Relaxed structures from a DFT study of interstitial N in ZrO2 (P21/c)

They can include metastable forms, forms that only their symmetry keeps from distorting, and reference structures, such as a clean host or a free molecule. Many lattices were held, and may come from another functional. Learned potentials proposed many of the starting structures, and made any amorphous part.

A supercell with the defect (1 N, 96 O and 48 Zr atoms, charge -2, net moment 1 μB), relaxed in HSE06:
145
Lattice="-4.2917 -10.4497 -5.2508 4.2917 -10.4497 5.2508 -11.1685 5.2249 5.2802" pbc="T T T"
Zr -3.377 -10.226 -3.707
O -4.949 -9.111 -2.728
O -4.495 -11.793 -2.466
O -4.489 -6.571 -2.492
O -2.608 -14.774 -1.83
O -2.616 -9.555 -1.832
O -7.757 -9.521 -1.805
O -2.602 -4.297 -1.846
Zr -6.06 -10.666 -1.47
Zr -6.038 -5.433 -1.518
Zr -3.806 -13.294 -1.077
Zr -3.803 -8.052 -1.08
Zr -8.958 -8.044 -1.081
O -2.091 -17.41 -0.802
O -2.111 -12.157 -0.785
O -12.424 -6.928 -0.778
O -7.256 -6.916 -0.763
O -2.095 -6.942 -0.795
O -7.259 -12.157 -0.742
O -0.203 -9.202 -0.171
O -0.215 -19.647 -0.095
O -5.372 -14.417 -0.107
O -0.249 -14.438 -0.146
O -10.529 -9.168 -0.124
O -5.376 -9.162 -0.088
O -10.527 -3.952 -0.124
O -5.341 -3.93 -0.146
O -0.237 -3.937 -0.114
O -4.927 -11.719 0.15
O -10.091 -6.487 0.124
O -4.924 -6.484 0.135
O -8.178 -3.512 0.747
O -3.041 -13.974 0.795
O -8.216 -8.713 0.837
O -3.029 -8.743 0.79
O -3.021 -3.552 0.806
O -13.354 -3.523 0.816
Zr -1.331 -18.079 1.104
Zr -6.493 -12.851 1.123
Zr -1.337 -12.834 1.114
Zr -1.291 -7.659 1.112
Zr -11.646 -7.607 1.104
Zr -11.651 -2.388 1.121
Zr -6.484 -2.379 1.106
Zr -6.508 -7.575 1.155
Zr -1.352 -2.391 1.186
Zr -4.239 -15.467 1.528
Zr 0.909 -15.445 1.502
Zr 1.176 -10.388 1.456
Zr -9.393 -10.247 1.527
Zr -4.253 -10.21 1.548
Zr -9.401 -4.966 1.515
Zr -4.24 -5.013 1.549
Zr 0.916 -4.999 1.522
Zr -4.233 0.213 1.544
O -2.533 -16.597 1.841
O -2.568 -11.357 1.83
O -7.677 -11.349 1.837
O -7.701 -6.067 1.829
O -2.514 -6.156 1.851
O -12.845 -6.132 1.863
O -7.695 -0.908 1.857
O -2.571 -0.935 1.976
O -5.797 -14.341 2.513
O -0.645 -14.347 2.477
O -10.967 -9.099 2.499
O -5.84 -9.109 2.529
O -0.635 -9.121 2.5
O -10.991 -3.881 2.496
O -5.78 -3.861 2.504
O -0.64 -3.904 2.536
O -5.787 1.344 2.5
O -0.17 -6.582 2.748
O -5.347 -17.018 2.757
O -10.521 -11.818 2.767
O -5.366 -11.791 2.772
O -0.27 -11.812 2.76
O -10.5 -6.555 2.76
O -5.354 -6.569 2.754
O -10.518 -1.332 2.778
O -5.353 -1.33 2.772
O -8.623 -4.183 3.32
O -8.633 -14.781 3.428
O -3.458 -14.771 3.404
O -8.713 -9.696 3.444
O 1.753 -9.567 3.353
O -3.482 -9.534 3.408
O -3.448 -4.328 3.429
O -8.614 0.919 3.428
Zr -6.925 -15.897 3.727
Zr -1.761 -10.649 3.705
Zr -1.755 -5.478 3.732
Zr -6.92 -0.223 3.737
Zr -12.078 -10.686 3.752
Zr -6.933 -10.675 3.757
Zr -12.061 -5.448 3.758
Zr -7.032 -5.425 3.817
Zr -12.075 -0.2 3.753
Zr 0.536 -13.238 4.148
Zr -9.838 -8.104 4.114
Zr 0.503 -8.116 4.099
Zr -9.838 -13.307 4.168
Zr -4.659 -13.276 4.152
Zr -4.718 -8.04 4.171
O -7.965 -7.283 4.186
Zr -9.839 -2.807 4.176
Zr -4.664 -2.844 4.158
Zr -9.842 2.384 4.157
O -8.116 -12.201 4.472
O -2.968 -12.143 4.463
O -2.952 -6.955 4.467
O -8.116 -1.687 4.489
O 2.081 -12.017 4.767
O -1.062 -9.178 5.12
O -6.196 -3.904 5.147
O -6.227 -9.215 5.159
O -10.936 -11.741 5.407
O -5.793 -11.732 5.401
O -0.644 -11.706 5.401
O -10.942 -6.562 5.384
O -5.685 -6.53 5.394
O -0.614 -6.509 5.373
O -5.781 -1.259 5.388
O -10.953 -1.241 5.399
O -10.94 3.928 5.435
N -8.219 -5.597 5.57
O -9.078 -8.771 5.99
O -3.883 -8.758 6.048
O 1.284 -8.793 6.011
O -3.891 -3.529 6.061
O -9.151 -3.333 6.139
O -9.062 1.717 6.05
Zr -2.195 -7.623 6.345
Zr -7.461 -7.501 6.307
Zr -7.359 -2.392 6.378
Zr -5.124 -10.202 6.793
Zr -5.132 -5.018 6.778
O -8.552 -11.343 7.107
O -3.388 -6.13 7.099
O -8.521 -0.842 7.099
O -8.827 -6.671 7.65
O -6.658 -9.092 7.799
O -6.69 -3.898 7.775
O -6.243 -6.521 8.025
Zr -7.792 -5.531 9.086
